Relaxed surfaces of MgPd11P2 (P4/mmm)

Miller indices refer to the conventional cell with roughly a = 3.9 Å, c = 13.7 Å. A slab's termination, or an adsorbate's site, needn't be the most stable one. Unless it was free, the lattice is the bulk crystal's, which may come from another functional.

A (001) slab (2 Mg, 4 P and 22 Pd atoms), relaxed in r2SCAN with the first 10 atoms held:
28
Lattice="5.533 0 0 0 5.533 0 0 0 28.0487" pbc="T T F"
Pd 1.383 1.383 12.636
Pd 4.15 1.383 12.636
Pd 1.383 4.15 12.636
Pd 4.15 4.15 12.636
P 2.767 0 14.041
P 0 2.767 14.041
Pd 1.383 1.383 15.431
Pd 4.15 1.383 15.431
Pd 1.383 4.15 15.431
Pd 4.15 4.15 15.431
P 2.767 0 7.577
Pd 1.358 1.408 8.579
Pd 4.175 1.408 8.579
Pd 1.358 4.125 8.579
Pd 4.175 4.125 8.579
Pd 0 0 10.582
Pd 2.767 0 10.615
Pd 0 2.767 10.604
Pd 2.767 2.767 10.582
Pd 2.767 0 17.446
Mg 0 0 17.482
Pd 0 2.767 17.505
Mg 2.767 2.767 17.482
Pd 1.458 1.309 19.499
Pd 4.075 1.309 19.499
Pd 1.458 4.224 19.499
Pd 4.075 4.224 19.499
P 0 2.767 20.295

A (001) slab (2 Mg, 4 P and 22 Pd atoms), relaxed in r2SCAN with the first 10 atoms held:
28
Lattice="5.533 0 0 0 5.533 0 0 0 26.0137" pbc="T T F"
P 2.767 0 10.601
P 0 2.767 10.601
Pd 1.383 1.383 11.991
Pd 4.15 1.383 11.991
Pd 1.383 4.15 11.991
Pd 4.15 4.15 11.991
Mg 0 0 14.024
Pd 2.767 0 14.024
Pd 0 2.767 14.024
Mg 2.767 2.767 14.024
Pd 0 0 7.197
Pd 2.767 0 7.207
Pd 0 2.767 7.207
Pd 2.767 2.767 7.197
Pd 1.383 1.383 9.205
Pd 4.149 1.384 9.205
Pd 1.384 4.149 9.205
Pd 4.15 4.15 9.205
Pd 4.213 1.32 16.055
Pd 1.447 1.447 16.055
Pd 4.086 4.086 16.055
Pd 1.32 4.213 16.055
P 2.767 0 17.541
P 0 2.767 17.541
Pd 0.996 0.996 18.751
Pd 3.762 1.771 18.751
Pd 1.771 3.762 18.751
Pd 4.537 4.537 18.751

A (114) slab (5 Mg, 10 P and 55 Pd atoms), relaxed in r2SCAN:
70
Lattice="5.533 0 0 0 17.6333 0 0 0 23.3359" pbc="T T F"
Pd 1.398 8.188 7.195
Pd 4.136 8.188 7.195
Pd 1.379 17.005 7.211
Pd 4.154 17.005 7.211
Pd 0 1.813 7.402
Pd 2.767 1.827 7.414
P 0 6.259 7.434
Pd 2.767 10.647 7.399
Mg 0 10.661 7.366
P 0 15.153 7.423
Pd 1.377 13.191 7.545
Pd 4.156 13.191 7.545
Pd 1.366 4.3 7.57
Pd 4.167 4.3 7.57
Pd 1.393 6.465 9.328
Pd 4.14 6.465 9.328
Pd 1.388 15.315 9.34
Pd 4.145 15.315 9.34
Pd 2.767 0.12 9.523
P 2.767 4.518 9.49
Pd 0 8.929 9.504
Mg 2.767 8.933 9.506
P 2.767 13.365 9.467
Pd 0 0.137 9.561
Pd 1.387 2.582 9.742
Pd 4.146 2.582 9.742
Pd 1.382 11.395 9.678
Pd 4.151 11.395 9.678
Pd 1.389 13.565 11.438
Pd 4.144 13.565 11.438
Pd 1.385 4.759 11.487
Pd 4.148 4.759 11.487
P 0 11.614 11.631
P 0 2.819 11.705
Mg 0 7.216 11.668
Pd 2.767 7.216 11.668
Pd 0 16.033 11.668
Pd 2.767 16.033 11.668
Pd 1.385 9.674 11.849
Pd 4.148 9.674 11.849
Pd 1.389 0.868 11.898
Pd 4.144 0.868 11.898
Pd 1.387 11.851 13.594
Pd 4.146 11.851 13.594
Pd 1.382 3.038 13.657
Pd 4.151 3.038 13.657
Pd 0 5.504 13.832
Mg 2.767 5.5 13.829
P 2.767 9.915 13.846
Pd 0 14.296 13.775
Pd 2.767 14.313 13.813
P 2.767 1.067 13.869
Pd 1.393 7.968 14.007
Pd 4.14 7.968 14.007
Pd 1.388 16.751 13.996
Pd 4.145 16.751 13.996
Pd 1.377 1.242 15.791
Pd 4.156 1.242 15.791
Pd 1.366 10.133 15.766
Pd 4.167 10.133 15.766
Pd 2.767 3.785 15.937
P 0 8.173 15.902
Pd 0 12.619 15.934
Pd 2.767 12.606 15.922
P 0 16.913 15.913
Mg 0 3.772 15.97
Pd 1.398 6.245 16.141
Pd 4.136 6.245 16.141
Pd 1.379 15.06 16.125
Pd 4.154 15.06 16.125

A (100) slab (3 Mg, 6 P and 33 Pd atoms), relaxed in r2SCAN with the first 14 atoms held:
42
Lattice="3.9124 0 0 0 13.7287 0 0 0 24.1011" pbc="T T F"
Mg 0 0 11.072
Pd 1.956 2.034 11.072
Pd 1.956 4.829 11.072
Pd 0 6.864 11.072
Pd 1.956 8.899 11.072
Pd 1.956 11.695 11.072
Pd 1.956 0 13.029
Pd 0 2.034 13.029
P 1.956 3.424 13.029
Pd 0 4.829 13.029
Pd 1.956 6.864 13.029
Pd 0 8.899 13.029
P 1.956 10.305 13.029
Pd 0 11.695 13.029
Pd 1.956 1.994 7.175
Pd 1.956 4.856 7.241
Pd 1.956 8.873 7.241
Pd 1.956 11.735 7.175
Mg 0 0 7.26
Pd 0 6.864 7.293
Pd 1.956 0 9.138
Pd 0 2.037 9.108
P 1.956 3.425 9.05
Pd 0 4.802 9.132
Pd 0 8.926 9.132
P 1.956 10.304 9.05
Pd 0 11.692 9.108
Pd 1.956 6.864 9.185
Mg 0 0 15.019
Pd 1.956 2.032 14.985
Pd 1.956 4.849 14.971
Pd 0 6.864 14.984
Pd 1.956 8.88 14.971
Pd 1.956 11.696 14.985
Pd 1.956 0 16.86
P 1.956 3.456 16.889
Pd 0 4.839 16.899
Pd 1.956 6.864 16.911
Pd 0 8.89 16.899
P 1.956 10.273 16.889
Pd 0 2.101 16.97
Pd 0 11.628 16.97

A (113) slab (5 Mg, 10 P and 55 Pd atoms), relaxed in r2SCAN with the first 28 atoms held:
70
Lattice="5.533 0 0 2.7665 16.0424 0 0 0 25.6928" pbc="T T F"
Pd 1.383 6.9 10.712
Pd 4.15 6.9 10.712
Pd 2.767 4.443 10.843
Pd 5.533 4.443 10.843
Pd 1.383 1.986 10.974
Pd 4.15 1.986 10.974
P 2.767 0.067 11.43
Pd 4.15 14.205 11.895
Pd 6.916 14.205 11.895
Pd 2.767 11.749 12.027
Mg 5.533 11.749 12.027
Pd 4.15 9.293 12.158
Pd 6.916 9.293 12.158
P 5.533 7.388 12.623
Pd 1.383 5.469 13.079
Pd 4.15 5.469 13.079
Pd 2.767 3.012 13.21
Pd 5.533 3.012 13.21
Pd 1.383 0.555 13.341
Pd 4.15 0.555 13.341
P 2.767 14.678 13.798
Pd 4.15 12.773 14.263
Pd 6.916 12.773 14.263
Mg 2.767 10.317 14.394
Pd 5.533 10.317 14.394
Pd 1.383 7.861 14.526
Pd 4.15 7.861 14.526
P 2.767 5.956 14.99
Pd 1.4 0.957 7.255
Pd 4.133 0.957 7.255
Mg 5.533 14.534 7.374
Pd 2.767 14.551 7.383
Pd 4.136 12.112 7.469
Pd 6.93 12.112 7.469
P 5.533 10.242 7.957
Pd 4.164 8.332 8.332
Pd 6.902 8.332 8.332
Pd 2.767 5.875 8.504
Pd 5.533 5.859 8.492
Pd 1.39 3.445 8.612
Pd 4.143 3.445 8.612
P 5.533 1.613 9.001
Pd 4.148 15.633 9.564
Pd 6.918 15.633 9.564
Pd 5.533 13.149 9.686
Mg 2.767 13.165 9.67
Pd 4.138 10.695 9.808
Pd 6.928 10.695 9.808
P 2.767 8.783 10.211
Pd 1.386 4.051 15.408
Pd 4.147 4.051 15.408
Pd 5.533 1.606 15.543
Pd 2.767 1.627 15.579
Pd 4.159 15.202 15.671
Pd 6.907 15.202 15.671
P 5.533 13.28 16.164
Mg 5.533 8.829 16.748
Pd 2.767 8.895 16.717
Pd 4.17 11.33 16.676
Pd 6.896 11.33 16.676
Pd 1.387 6.385 16.894
Pd 4.146 6.385 16.894
P 5.533 4.491 17.287
Pd 1.38 2.7 17.768
Pd 4.153 2.7 17.768
Pd 2.767 0.27 17.898
Pd 5.533 0.267 17.895
Pd 4.153 13.861 18.023
Pd 6.913 13.861 18.023
P 2.767 12.074 18.312

A (102) slab (4 Mg, 8 P and 44 Pd atoms), relaxed in r2SCAN with the first 22 atoms held:
56
Lattice="3.9124 0 0 0 15.802 0 0 0 27.2245" pbc="T T F"
Pd 0 2.089 11.567
P 1.956 6.047 11.571
Mg 0 9.99 11.567
P 1.956 13.933 11.563
Pd 0 7.254 12.259
Pd 0 15.154 12.259
Pd 1.956 3.857 12.574
Pd 1.956 11.757 12.574
Pd 1.956 1.12 13.266
Pd 1.956 9.021 13.266
Pd 1.956 6.286 13.959
Pd 1.956 14.186 13.958
Pd 0 2.888 14.274
Pd 0 10.788 14.273
Pd 0 0.152 14.966
P 1.956 4.11 14.97
Mg 0 8.053 14.966
P 1.956 11.996 14.962
Pd 0 5.317 15.658
Pd 0 13.217 15.658
Pd 1.956 1.92 15.974
Pd 1.956 9.82 15.973
Pd 1.956 10.107 7.228
Pd 1.956 2.2 7.279
Pd 0 14.781 7.52
Pd 0 6.771 7.584
P 1.956 0.099 8.18
Pd 0 4.006 8.171
P 1.956 7.95 8.163
Mg 0 11.936 8.176
Pd 0 1.309 8.919
Pd 0 9.207 8.866
Pd 1.956 13.661 9.101
Pd 1.956 5.747 9.158
Pd 1.956 3.069 9.899
Pd 1.956 10.964 9.878
Pd 1.956 8.206 10.548
Pd 1.956 0.296 10.56
Pd 0 4.842 10.878
Pd 0 12.75 10.857
Pd 1.956 7.095 16.642
Pd 1.956 14.991 16.644
Pd 1.956 12.254 17.32
Pd 1.956 4.334 17.355
Pd 0 0.983 17.655
Pd 0 8.877 17.687
Mg 0 6.135 18.342
P 1.956 2.144 18.393
P 1.956 10.066 18.405
Pd 0 14.074 18.358
Pd 0 11.317 19.003
Pd 0 3.338 19.072
Pd 1.956 0.024 19.286
Pd 1.956 7.869 19.31
Pd 1.956 5.17 19.907
Pd 1.956 13.077 19.896

A (112) slab (4 Mg, 8 P and 44 Pd atoms), relaxed in r2SCAN:
56
Lattice="5.533 0 0 0 14.8017 0 0 0 24.5774" pbc="T T F"
P 0 8.345 7.4
Pd 1.385 6.63 8.002
Pd 4.148 6.63 8.002
Pd 1.399 14.071 8.005
Pd 4.134 14.071 8.005
Pd 0 4.264 8.513
Pd 2.767 4.264 8.494
Pd 0 11.681 8.476
Mg 2.767 11.709 8.488
Pd 1.386 1.931 8.949
Pd 4.147 1.931 8.949
Pd 1.404 9.309 8.918
Pd 4.129 9.309 8.918
P 0 0.173 9.614
P 2.767 7.466 9.741
Pd 1.381 13.058 10.5
Pd 4.152 13.058 10.5
Pd 1.395 5.649 10.554
Pd 4.138 5.649 10.554
Pd 2.767 3.247 11.006
Mg 0 10.665 10.984
Pd 2.767 10.657 11.017
Pd 0 3.271 11.055
Pd 1.379 0.855 11.475
Pd 4.154 0.855 11.475
Pd 1.383 8.267 11.518
Pd 4.15 8.267 11.518
P 2.767 13.851 12.247
P 0 6.445 12.33
Pd 1.388 4.639 13.102
Pd 4.146 4.639 13.102
Pd 1.383 12.029 13.06
Pd 4.15 12.029 13.06
Pd 2.767 2.223 13.522
Pd 0 2.247 13.571
Pd 0 9.639 13.56
Mg 2.767 9.631 13.594
Pd 1.371 14.647 14.024
Pd 4.162 14.647 14.024
Pd 1.385 7.238 14.078
Pd 4.148 7.238 14.078
P 0 12.831 14.837
P 2.767 5.322 14.963
Pd 1.381 3.564 15.628
Pd 4.152 3.564 15.628
Pd 1.363 10.987 15.659
Pd 4.17 10.987 15.659
Pd 0 1.231 16.083
Pd 2.767 1.23 16.064
Mg 0 8.587 16.089
Pd 2.767 8.615 16.101
Pd 1.368 6.225 16.573
Pd 4.165 6.225 16.573
Pd 1.381 13.666 16.576
Pd 4.152 13.666 16.576
P 2.767 11.951 17.177

A (101) slab (3 Mg, 6 P and 33 Pd atoms), relaxed in r2SCAN with the first 18 atoms held:
42
Lattice="3.9124 0 0 0 14.2753 0 0 0 26.1656" pbc="T T F"
Pd 1.956 3.572 10.923
Pd 0 10.711 10.923
Pd 0 5.529 11.48
Pd 1.956 12.667 11.48
Pd 0 0.347 12.038
Pd 1.956 7.486 12.038
P 1.956 1.684 12.419
Pd 0 3.036 12.804
Pd 1.956 10.175 12.804
Pd 1.956 4.993 13.362
Mg 0 12.131 13.362
Pd 0 6.95 13.919
Pd 1.956 14.087 13.919
P 1.956 8.302 14.305
Pd 1.956 2.5 14.685
Pd 0 9.639 14.686
Pd 0 4.457 15.243
Pd 1.956 11.595 15.243
Pd 1.956 4.599 7.305
Pd 0 6.554 7.852
Pd 0 1.51 8.289
Pd 1.956 8.503 8.34
P 1.956 2.764 8.665
Pd 0 4.099 9.093
Pd 1.956 11.26 9.064
Mg 0 13.213 9.61
Pd 1.956 6.057 9.673
Pd 1.956 0.834 10.108
Pd 0 8.052 10.18
P 1.956 9.396 10.475
Pd 1.956 6.39 15.781
Pd 0 13.568 15.818
P 1.956 0.611 16.24
Pd 0 1.962 16.553
Pd 1.956 9.081 16.551
Pd 1.956 3.913 17.093
Mg 0 11.063 17.109
Pd 1.956 12.973 17.639
Pd 0 5.874 17.651
P 1.956 7.191 17.998
Pd 0 8.495 18.434
Pd 1.956 10.47 18.85

A (103) slab (4 Mg, 8 P and 44 Pd atoms), relaxed in r2SCAN with the first 21 atoms held:
56
Lattice="3.9124 0 0 0 18.0621 0 0 0 26.2158" pbc="T T F"
P 1.956 16.851 11.037
Pd 0 5.493 11.621
Pd 1.956 14.523 11.621
Pd 0 2.675 11.786
Pd 1.956 11.706 11.786
Pd 1.956 8.889 11.951
Pd 0 17.919 11.95
P 1.956 6.561 12.535
Pd 1.956 4.222 13.108
Pd 0 13.252 13.108
Pd 1.956 1.404 13.273
Mg 0 10.435 13.273
Pd 0 7.618 13.438
Pd 1.956 16.648 13.437
P 1.956 14.308 14.011
Pd 0 2.951 14.595
Pd 1.956 11.981 14.594
Pd 0 0.133 14.76
Pd 1.956 9.164 14.76
Pd 1.956 6.347 14.925
Pd 0 15.377 14.924
Pd 0 0.351 7.228
Pd 1.956 6.415 7.478
Mg 0 15.53 7.466
Pd 1.956 3.603 7.578
Pd 0 12.791 7.61
P 1.956 1.351 8.069
Pd 1.956 17.051 8.595
Pd 0 7.994 8.69
Pd 0 5.168 8.806
Pd 1.956 14.234 8.817
Pd 1.956 11.38 8.917
Pd 0 2.391 9.026
P 1.956 9.108 9.519
Pd 0 15.805 10.144
Pd 1.956 6.758 10.167
Pd 1.956 3.942 10.325
Mg 0 12.943 10.286
Pd 0 10.15 10.433
Pd 1.956 1.108 10.458
P 1.956 4.025 15.531
Pd 1.956 1.659 16.027
Pd 0 10.698 16.088
Pd 1.956 16.922 16.219
Mg 0 7.913 16.263
Pd 0 5.073 16.446
Pd 1.956 14.14 16.426
P 1.956 11.787 17.001
Pd 1.956 9.449 17.531
Pd 0 0.455 17.56
Pd 1.956 6.637 17.634
Pd 0 15.676 17.729
Pd 0 12.851 17.792
Pd 1.956 3.691 17.867
P 1.956 1.395 18.346
Pd 1.956 17.254 18.93

A (203) slab (6 Mg, 12 P and 66 Pd atoms), relaxed in r2SCAN with the first 36 atoms held:
84
Lattice="3.9124 0 0 0 29.8608 0 0 0 26.8118" pbc="T T F"
P 1.956 8.707 11.111
Pd 1.956 14.494 11.457
Pd 0 29.424 11.457
Pd 0 4.774 11.557
Pd 1.956 19.704 11.557
Pd 0 9.985 11.657
Pd 1.956 24.915 11.657
P 1.956 0.841 12.004
Pd 1.956 6.645 12.357
Pd 0 21.576 12.357
Pd 1.956 11.855 12.457
Mg 0 26.785 12.457
Pd 0 2.134 12.556
Pd 1.956 17.064 12.556
P 1.956 22.868 12.91
Pd 0 13.725 13.256
Pd 1.956 28.655 13.256
Pd 1.956 4.005 13.356
Pd 0 18.935 13.356
Pd 1.956 9.216 13.456
Pd 0 24.146 13.456
P 1.956 15.003 13.802
Pd 0 5.876 14.156
Pd 1.956 20.807 14.156
Mg 0 11.086 14.256
Pd 1.956 26.016 14.256
Pd 1.956 1.365 14.355
Pd 0 16.295 14.355
P 1.956 7.169 14.709
Pd 1.956 12.956 15.055
Pd 0 27.886 15.055
Pd 0 3.236 15.155
Pd 1.956 18.167 15.155
Pd 0 8.447 15.255
Pd 1.956 23.377 15.255
P 1.956 29.164 15.601
Pd 1.956 4.36 7.309
Pd 0 1.167 7.878
Pd 0 6.231 8.106
Pd 1.956 21.232 8.121
Pd 1.956 26.409 8.117
P 1.956 2.361 8.414
Pd 0 23.088 8.814
Pd 1.956 8.104 8.853
Mg 0 28.305 8.874
Pd 0 3.629 9.019
Pd 1.956 18.561 9.039
P 1.956 24.385 9.291
Pd 1.956 0.266 9.596
Pd 0 15.359 9.712
Pd 1.956 5.498 9.84
Pd 0 20.425 9.754
Pd 0 25.667 9.844
Pd 1.956 10.728 9.895
P 1.956 16.576 10.209
Pd 0 7.429 10.599
Pd 1.956 22.34 10.596
Mg 0 12.639 10.682
Pd 1.956 27.548 10.661
Pd 1.956 2.854 10.767
Pd 0 17.849 10.795
Pd 1.956 5.089 15.933
Pd 0 20.05 15.942
Pd 1.956 10.316 16.02
Mg 0 25.264 16.045
Pd 0 0.583 16.131
Pd 1.956 15.562 16.162
P 1.956 21.301 16.518
Pd 0 12.171 16.847
Pd 1.956 27.112 16.802
Pd 1.956 2.464 16.921
Pd 1.956 7.666 17.034
Pd 0 17.415 16.955
Pd 0 22.562 17.064
P 1.956 13.478 17.416
Pd 0 4.347 17.725
Pd 1.956 19.315 17.657
Pd 1.956 24.481 17.704
Mg 0 9.559 17.828
Pd 0 14.726 17.85
P 1.956 5.608 18.234
Pd 1.956 11.397 18.582
Pd 0 6.852 18.829
Pd 1.956 8.77 19.484

A (201) slab (6 Mg, 12 P and 66 Pd atoms), relaxed in r2SCAN with the first 35 atoms held:
84
Lattice="3.9124 0 0 0 27.7347 0 0 0 27.1953" pbc="T T F"
Pd 0 6.244 11.32
Pd 1.956 20.111 11.32
Pd 1.956 8.258 11.607
Pd 0 22.126 11.607
P 1.956 23.517 11.806
Pd 1.956 11.026 12.002
Pd 0 24.893 12.002
Mg 0 13.039 12.289
Pd 1.956 26.907 12.289
Pd 0 1.186 12.576
Pd 1.956 15.053 12.576
P 1.956 2.562 12.772
Pd 0 3.953 12.97
Pd 1.956 17.821 12.97
Pd 1.956 5.968 13.257
Pd 0 19.835 13.257
Pd 0 7.982 13.544
Pd 1.956 21.85 13.544
P 1.956 9.374 13.742
Pd 0 10.75 13.938
Pd 1.956 24.617 13.938
Pd 1.956 12.764 14.225
Mg 0 26.631 14.225
Pd 1.956 0.91 14.512
Pd 0 14.777 14.512
P 1.956 16.153 14.708
Pd 1.956 3.677 14.907
Pd 0 17.545 14.907
Pd 0 5.692 15.194
Pd 1.956 19.559 15.194
Pd 1.956 7.706 15.481
Pd 0 21.574 15.481
P 1.956 22.965 15.679
Pd 1.956 10.474 15.875
Pd 0 24.341 15.875
Pd 1.956 4.746 7.324
Pd 0 6.754 7.601
Pd 1.956 8.76 7.816
Pd 1.956 11.61 8.15
Mg 0 13.577 8.52
Pd 0 1.81 8.695
Pd 1.956 15.563 8.712
P 1.956 3.101 8.906
Pd 0 4.48 9.165
Pd 1.956 18.375 9.154
Pd 1.956 6.501 9.47
Pd 0 20.377 9.464
Pd 0 8.562 9.693
P 1.956 9.936 9.803
Pd 1.956 22.393 9.754
Pd 0 11.301 10.059
Pd 1.956 25.171 10.108
Pd 1.956 13.317 10.375
Mg 0 27.18 10.356
Pd 1.956 1.381 10.592
Pd 0 15.344 10.633
P 1.956 16.727 10.768
Pd 0 18.086 11.034
Pd 1.956 4.181 11.054
Pd 1.956 26.352 16.127
Mg 0 12.481 16.198
Pd 1.956 14.495 16.449
Pd 0 0.652 16.458
P 1.956 2.019 16.699
Pd 0 3.394 16.832
Pd 1.956 17.286 16.834
Pd 1.956 5.408 17.097
Pd 0 19.279 17.131
Pd 0 7.422 17.385
Pd 1.956 21.276 17.401
P 1.956 8.8 17.57
Pd 0 10.126 17.834
Pd 1.956 24.051 17.794
Pd 1.956 12.22 18.022
Mg 0 26.084 18.071
Pd 1.956 0.306 18.336
Pd 0 14.286 18.425
P 1.956 15.635 18.534
Pd 0 17.008 18.741
Pd 1.956 19.011 19.04
Pd 0 21.023 19.321
P 1.956 22.376 19.488
Pd 0 23.726 19.737
Pd 1.956 25.738 19.884
